Relaxed structures: amorphous Al77Si18Zr5 oxide

A learned potential made each cell by melting and quenching, and DFT then relaxed it at 0 K.

A cell of the glass, with its volume free (Al30O63Si7Zr2), relaxed in r2SCAN+rVV10:
102
Lattice="10.4936 0 0 0 10.4936 0 0 0 10.4936" pbc="T T T"
O 3.806 10.425 0.04
Si 2.686 5.198 0.065
O 9.746 5.892 0.074
Al 10.255 9.141 0.319
Al 10.478 4.252 0.622
O 0.134 2.13 0.741
Zr 3.515 8.376 0.684
O 8.618 8.06 0.805
O 3.033 6.489 0.897
O 1.716 4.305 0.971
Al 4.84 3.156 1.053
O 6.663 3.052 1.237
Al 6.628 7.885 1.303
O 1.25 8.77 1.35
Al 9.016 6.379 1.63
O 9.494 10.208 1.577
Al 3.978 0.664 1.657
O 3.413 2.317 1.763
O 7.199 6.207 1.889
Al 10.154 1.188 2.115
O 9.627 4.715 2.132
O 5.016 7.581 2.122
O 6.954 9.243 2.442
O 5.541 1.04 2.469
O 4.761 4.361 2.468
Al 8.679 9.008 2.544
O 3.323 9.778 2.495
O 8.942 2.243 2.799
Al 7.078 2.161 2.854
Al 6.231 5.197 2.996
O 9.484 7.389 3.029
Al 1.72 9.202 3.057
O 0.877 0.459 3.253
Zr 3.128 3.64 3.478
Al 8.979 3.875 3.488
O 7.209 3.875 3.655
Si 4.751 7.574 3.693
Al 6.039 10.315 3.713
O 3.183 7.567 3.916
O 1.094 2.834 4.132
O 7.285 0.987 4.199
O 2.115 5.13 4.204
O 9.064 9.493 4.215
O 5.548 6.238 4.325
O 5.46 8.803 4.451
Al 9.873 7.993 4.643
O 1.095 8.422 4.634
Si 0.76 1.307 4.681
O 9.663 4.803 4.852
O 3.97 2.889 5.119
Al 0.852 4.348 5.071
O 4.869 0.45 5.332
Al 8.47 0.221 5.358
O 9.82 1.373 5.359
O 1.925 0.811 5.606
Al 2.569 7.581 5.592
O 8.816 7.216 5.838
Si 4.685 1.837 6.156
O 3.666 6.189 6.25
Al 5.45 6.191 6.24
O 7.135 9.855 6.168
Al 8.708 5.454 6.301
O 3.556 8.922 6.306
Al 5.386 9.376 6.274
O 6.885 5.153 6.407
O 6.09 2.285 6.75
Al 2.78 10.398 6.736
O 1.221 4.223 6.781
O 6.102 7.744 6.776
O 8.76 3.557 6.903
Al 8.022 8.479 6.884
O 9.398 9.692 6.879
O 1.555 7.157 7.078
Al 7.079 3.577 7.19
Al 2.65 5.213 7.387
O 3.814 1.169 7.516
O 4.102 4.124 7.718
Al 10.25 3.798 7.835
O 9.644 5.627 7.818
O 1.521 9.741 7.797
Al 10.449 0.088 7.894
O 0.084 1.85 8.119
O 5.403 9.66 8.2
Si 1.579 8.15 8.368
O 7.904 7.746 8.547
O 5.338 6.228 8.581
Al 6.011 7.93 8.676
O 6.541 3.917 8.924
Si 5.047 4.692 8.874
Al 4.649 0.507 9.079
O 2.156 5.389 9.068
Al 9.357 6.788 9.101
O 0.173 8.047 9.257
O 2.88 8.141 9.276
O 9.998 3.577 9.558
O 10.253 0.073 9.673
O 8.307 1.68 9.69
Si 9.944 1.823 9.727
O 5.281 1.897 10.003
Al 6.917 2.537 10.068
O 4.26 4.415 10.341
O 5.645 8.184 10.382

A cell of the glass, with its volume free (Al30O63Si7Zr2), relaxed in r2SCAN+rVV10:
102
Lattice="10.4166 0 0 0 10.4166 0 0 0 10.4166" pbc="T T T"
Al 7.672 4.741 0.234
Si 7.417 9.619 0.156
O 4.144 6.804 0.262
O 0.567 9.033 0.264
O 9.395 5.494 0.367
O 2.516 3.359 0.529
O 4.829 2.112 0.747
O 6.912 6.324 0.821
O 6.758 0.463 0.928
O 4.218 9.502 1.203
O 2.064 0.807 1.285
O 8.327 9.039 1.441
Al 8.754 2.616 1.506
Al 5.325 6.417 1.485
O 1.892 5.632 1.584
Al 5.069 0.685 1.685
O 10.378 3.348 1.69
Al 10.1 8.663 1.686
Al 1.55 2.454 1.789
Al 0.061 5.23 1.766
O 7.422 3.903 1.94
O 4.843 4.788 2.134
O 10.13 7.026 2.425
O 8.745 1.228 2.516
Al 7.595 10.296 2.633
Al 3.041 4.952 2.819
Si 6.096 3.968 2.916
O 0.377 9.686 2.893
Al 2.014 0.083 2.96
O 4.917 7.307 2.969
Al 4.433 9.055 2.958
O 5.927 9.96 2.996
O 3.796 0.754 3.124
O 2.177 3.52 3.127
O 5.726 2.503 3.343
O 1.02 1.549 3.441
O 10.198 4.91 3.572
O 2.85 9.032 3.786
Al 9.924 0.561 3.949
Si 10.343 6.501 3.985
O 8.404 9.811 4.136
Al 0.598 3.244 4.155
O 6.308 5.009 4.251
Al 4.705 1.557 4.424
O 3.657 5.332 4.451
O 1.377 6.807 4.534
Al 5.081 6.526 4.602
O 9.611 2.25 4.831
O 9.167 7.033 4.943
Al 2.479 7.96 5.131
Al 8.046 8.421 5.072
O 6.443 7.677 5.234
O 5.738 0.56 5.369
O 0.293 10.225 5.405
O 3.774 2.521 5.518
O 1.288 4.082 5.534
Al 3.113 4.122 5.734
O 4.092 7.58 5.756
O 7.17 3.076 5.889
Si 6.654 4.558 5.905
Al 8.679 2.338 6.286
O 5.156 4.813 6.547
O 7.69 5.561 6.516
Al 5.523 8.132 6.731
O 1.783 8.46 6.72
Si 1.196 10.068 6.677
O 8.555 8.515 6.763
O 2.456 0.588 6.851
Si 6.154 0.686 6.91
Al 8.914 6.71 6.913
O 7.902 0.855 7.002
Al 3.471 1.957 7.342
Al 0.813 4.174 7.255
O 10.386 5.814 7.328
O 2.599 3.625 7.448
O 9.809 2.981 7.505
O 5.94 9.608 7.496
O 5.246 1.761 7.674
Al 8.865 9.915 7.767
O 0.219 10.108 7.989
O 5.698 7.047 8.097
O 3.311 6.134 8.202
Al 2.334 7.613 8.241
Al 5.043 5.327 8.287
O 8.612 6.934 8.759
O 3.123 1.594 9.142
O 3.109 8.947 9.091
O 0.647 4.348 9.198
O 6.651 5.06 9.199
Al 10.106 6.029 9.188
Al 9.923 2.922 9.291
O 4.251 4.122 9.447
O 1.238 6.851 9.418
Al 6.94 6.888 9.392
O 8.336 9.966 9.369
Zr 1.515 0.09 9.87
O 0.229 1.557 9.977
Zr 2.512 5.279 9.984
Si 3.791 2.683 10.133
O 6.259 8.529 10.119
O 8.435 3.113 10.231
Al 4.405 8.514 10.183

A cell of the glass, with its volume free (Al30O63Si7Zr2), relaxed in r2SCAN+rVV10:
102
Lattice="10.2831 0 0 0 10.2831 0 0 0 10.2831" pbc="T T T"
Al 7.859 3.675 0.028
O 2.346 7.914 0.065
O 3.887 1.22 0.229
Al 10.183 5.76 0.415
O 9.682 4.094 0.545
Al 4.977 10.089 0.51
Si 5.21 2.243 0.644
Al 10.184 2.35 0.629
Si 7.198 6.673 0.601
O 7.181 5.097 0.958
Al 2.145 0.952 1.059
Al 3.587 4.575 1.1
O 6.132 0.978 1.165
O 4.028 6.233 1.206
O 1.037 9.881 1.358
Al 9.42 9.797 1.534
Al 1.333 8.136 1.567
O 1.449 2.513 1.707
O 4.613 3.27 1.687
O 1.008 6.228 1.735
O 4.84 8.873 1.697
O 7.383 2.996 1.763
O 9.404 1.277 1.932
O 7.23 7.312 2.096
O 9.822 8.198 2.144
O 7.74 9.688 2.574
O 3.082 0.817 2.685
O 2.925 4.645 2.745
O 2.65 8.18 2.721
Al 7.717 4.418 2.79
Zr 7.612 1.362 2.936
Al 3.393 6.517 2.883
O 9.028 5.579 2.952
Al 6.24 8.526 2.979
Al 3.707 9.51 3.216
Al 8.717 7.333 3.269
Zr 2.465 2.821 3.375
Al 0.646 5.77 3.524
O 4.896 7.138 3.693
O 5.339 9.79 3.921
O 8.462 3.254 4.038
O 0.758 4 4.126
O 6.245 4.699 4.18
O 6.089 1.966 4.282
O 2.251 6.324 4.313
O 10.099 7.104 4.465
O 7.322 7.692 4.508
Al 5.939 6.405 4.907
Si 5.724 3.348 5
Si 9.737 3.484 5.044
O 4.073 3.309 5.105
O 2.963 9.153 5.087
O 7.814 0.343 5.247
O 2.319 1.404 5.15
Al 6.03 0.208 5.374
Al 2.948 7.36 5.502
O 0.367 9.665 5.526
O 10.099 2.027 5.579
Si 1.914 10.21 5.775
Al 0.2 7.85 5.95
Al 9.325 0.585 6.023
O 4.404 6.509 6.114
Al 3.508 2.045 6.262
O 9.524 4.55 6.255
O 6.945 6.183 6.399
O 5.963 8.98 6.4
O 4.955 1.099 6.524
Al 7.463 7.891 6.495
O 6.32 3.341 6.599
O 1.715 7.489 6.786
O 9.164 7.731 7.015
O 2.84 4.864 7.349
O 2.061 0.217 7.351
Al 6.921 4.844 7.489
Si 4.127 5.82 7.595
O 9.426 0.473 7.781
O 3.618 2.576 7.94
Al 5.53 2.176 7.952
Al 9.968 4.591 7.973
O 0.932 3.357 8.14
Al 5.919 9.366 8.119
O 5.369 5.083 8.232
O 7.381 8.46 8.282
O 6.577 0.745 8.415
Si 2.467 3.702 8.447
Al 0.773 0.167 8.575
O 8.227 4.487 8.601
O 3.558 6.952 8.589
Al 1.731 7.386 8.709
O 0.481 8.705 8.816
Al 9.015 8.235 8.927
O 0.538 5.945 8.974
Al 8.219 0.692 9.088
O 4.692 9.21 9.333
O 5.919 2.909 9.605
O 8.666 2.152 9.838
O 1.054 1.315 9.865
O 2.809 4.111 9.941
O 5.973 7.166 10.044
O 8.737 9.661 10.137
O 8.735 6.878 10.189
Al 4.203 7.537 10.25

A cell of the glass, with its volume free (Al30O63Si7Zr2), relaxed in r2SCAN+rVV10:
102
Lattice="10.5449 0 0 0 10.5449 0 0 0 10.5449" pbc="T T T"
Zr 5.996 4.489 0.105
O 0.328 4.556 0.469
O 6.606 6.767 0.542
O 6.042 9.396 0.52
Al 2.935 0.842 0.587
Al 8.071 1.868 0.637
O 3.798 4.656 0.679
O 0.89 8.393 1.03
Si 9.868 7.913 1.171
Si 5.87 8.022 1.336
O 8.789 9.068 1.354
O 9.204 2.828 1.741
O 3.232 2.068 1.801
O 4.382 7.609 1.78
O 2.877 10.235 2.016
Al 3.236 3.802 2.084
Al 10.528 4.013 2.11
O 6.316 4.339 2.067
O 7.676 0.994 2.174
Si 1.505 9.298 2.244
O 9.662 6.775 2.285
O 0.381 10.348 2.632
O 6.742 8.368 2.74
Al 7.863 9.851 2.765
O 1.629 3.923 2.874
Al 8.363 2.273 3.238
Al 2.956 1.084 3.287
Al 3.767 7.38 3.402
O 1.994 8.278 3.403
O 9.733 4.607 3.535
O 4.068 3.92 3.644
Si 9.359 6.145 3.766
Zr 6.063 4.628 3.97
O 2.67 6.113 4.112
O 7.764 6.179 4.147
O 5.24 6.487 4.11
O 9.017 9.695 4.169
Al 10.486 0.241 4.282
Al 6.617 7.531 4.286
O 6.718 10.423 4.307
O 1.624 1.077 4.392
O 4.314 1.259 4.418
O 9.512 1.772 4.467
O 7.366 3.076 4.493
O 4.373 8.76 4.452
Al 2.379 4.409 4.557
O 10.253 7.003 4.792
Al 1.424 7.197 4.783
Al 5.126 10.323 4.892
Al 7.932 9.934 5.569
Al 4.394 2.69 5.652
O 2.692 3.014 5.682
O 6.95 8.34 5.791
Al 8.563 2.595 5.882
O 5.107 4.3 5.914
O 1.237 5.05 5.902
O 0.441 10.209 5.954
Al 1.657 1.575 6.122
O 2.257 7.997 6.092
O 9.168 4.398 6.229
Al 3.978 8.387 6.175
O 7.926 0.953 6.467
O 4.737 9.904 6.59
O 0.263 2.554 6.693
Si 0.163 4.173 6.702
O 8.901 9.041 6.923
O 5.127 1.886 7.028
O 6.773 6.031 7.09
Al 5.111 5.488 7.235
O 4.136 6.953 7.204
Al 7.738 7.632 7.246
Si 10.463 9.309 7.189
O 2.607 0.85 7.396
O 7.611 3.159 7.493
Al 6.78 1.653 7.643
Al 8.036 4.875 7.698
O 0.541 7.897 7.8
Al 2.409 7.506 7.888
Al 4.419 0.493 7.971
O 8.957 6.48 7.976
O 0.029 4.633 8.364
O 0.237 10.298 8.456
O 6.189 0.338 8.635
O 2.908 8.997 8.568
O 4.665 4.839 8.834
Al 0.038 6.508 8.812
O 7.345 8.269 8.913
Al 2.1 10.497 8.853
O 1.946 6.201 9.031
O 2.068 3.408 9.426
O 7.594 5.084 9.484
O 3.705 0.666 9.623
Al 3.057 4.86 9.604
O 10.035 2.41 9.682
Si 0.502 3.652 9.69
Al 7.056 9.841 9.728
Al 10.21 0.69 9.813
Al 7.881 6.808 9.8
O 8.477 0.436 10.111
O 9.622 7.112 10.276
O 6.724 2.69 10.448
O 1.325 0.537 10.452

A cell of the glass, with its volume free (Al30O63Si7Zr2), relaxed in r2SCAN+rVV10:
102
Lattice="10.6359 0 0 0 10.6359 0 0 0 10.6359" pbc="T T T"
Si 9.678 5.336 0.181
O 3.451 3.711 0.304
Al 8.498 7.979 0.626
O 8.711 2.13 0.698
O 5.198 10.312 0.695
O 10.546 4.081 0.766
O 2.413 9.455 0.872
O 8.714 6.244 1.049
O 10.265 8.657 1.22
O 4.348 7.663 1.262
Al 5.927 8.806 1.314
Al 5.39 1.264 1.618
O 7.725 8.947 1.859
O 3.508 1.252 1.965
Al 3.358 3.254 2.068
Si 2.618 10.473 2.105
O 5.944 5.468 2.177
O 1.055 0.376 2.395
Al 8.448 1.93 2.41
Al 0.227 3.968 2.439
Al 4.394 6.289 2.369
O 5.109 3.022 2.544
Al 10.323 9.812 2.485
O 6.84 1.024 2.581
O 3.24 4.987 2.64
O 9.138 0.323 2.951
O 1.745 3.072 3.013
O 0.493 5.547 3.036
Si 6.17 4.172 3.08
O 5.765 9.349 3.091
O 9.959 2.686 3.162
Al 7.502 10.083 3.204
O 7.572 3.402 3.419
O 3.039 9.714 3.465
Al 0.674 1.657 3.6
O 10.412 8.692 3.816
Al 0.201 7.001 3.886
O 4.32 6.821 4.099
Zr 2.145 4.896 4.53
Zr 4.529 8.915 4.52
O 6.098 4.725 4.694
O 1.732 6.975 4.815
O 7.979 9.558 4.842
O 1.008 0.912 5.092
O 9.59 6.791 5.135
Al 7.415 3.503 5.374
Al 5.442 6.239 5.366
Al 9.41 8.616 5.355
O 3.313 3.653 5.456
O 6.154 7.771 5.541
O 0.527 4.515 5.63
O 8.447 2.145 5.692
O 5.434 10.282 5.838
Al 9.84 5.437 6.245
O 5.922 2.751 6.332
Al 1.924 7.95 6.258
O 0.576 9.119 6.267
Si 0.73 0.135 6.444
O 3.387 8.856 6.399
Al 6.991 9.171 6.394
O 8.239 4.659 6.602
Al 4.487 3.724 6.702
Al 5.882 1.059 6.798
O 4.653 5.533 6.809
O 8.586 8.496 6.918
O 9.966 0.507 7.11
Si 8.64 1.394 7.101
O 7.406 0.328 7.224
O 2.133 6.693 7.473
O 1.809 0.533 7.595
Al 4.431 9.599 7.636
O 10.299 6.407 7.769
O 5.959 8.718 7.896
O 4.782 0.724 8.08
Al 3.525 5.746 8.217
Al 8.898 7.502 8.253
O 8.62 2.381 8.378
O 3.779 3.659 8.383
Al 7.701 4.669 8.38
O 7.489 6.468 8.478
Si 1.056 6.441 8.841
O 6.197 4.226 9.04
Si 1.394 0.958 9.124
O 1.993 5.091 9.124
Al 6.055 7.4 9.074
O 0.677 2.49 9.312
O 4.342 6.846 9.323
O 3.801 9.501 9.289
Al 2.313 3.371 9.584
O 8.992 4.468 9.594
O 1.664 7.89 9.571
O 9.318 8.4 9.651
O 2.8 1.449 9.792
O 0.452 10.551 9.823
Al 4.43 0.488 9.855
Al 9.473 2.711 9.919
Al 4.948 3.449 9.867
O 0.117 6.309 10.181
Al 0.327 8.894 10.289
Al 3.32 8.253 10.437
O 5.357 1.928 10.56
O 6.721 7.938 10.58
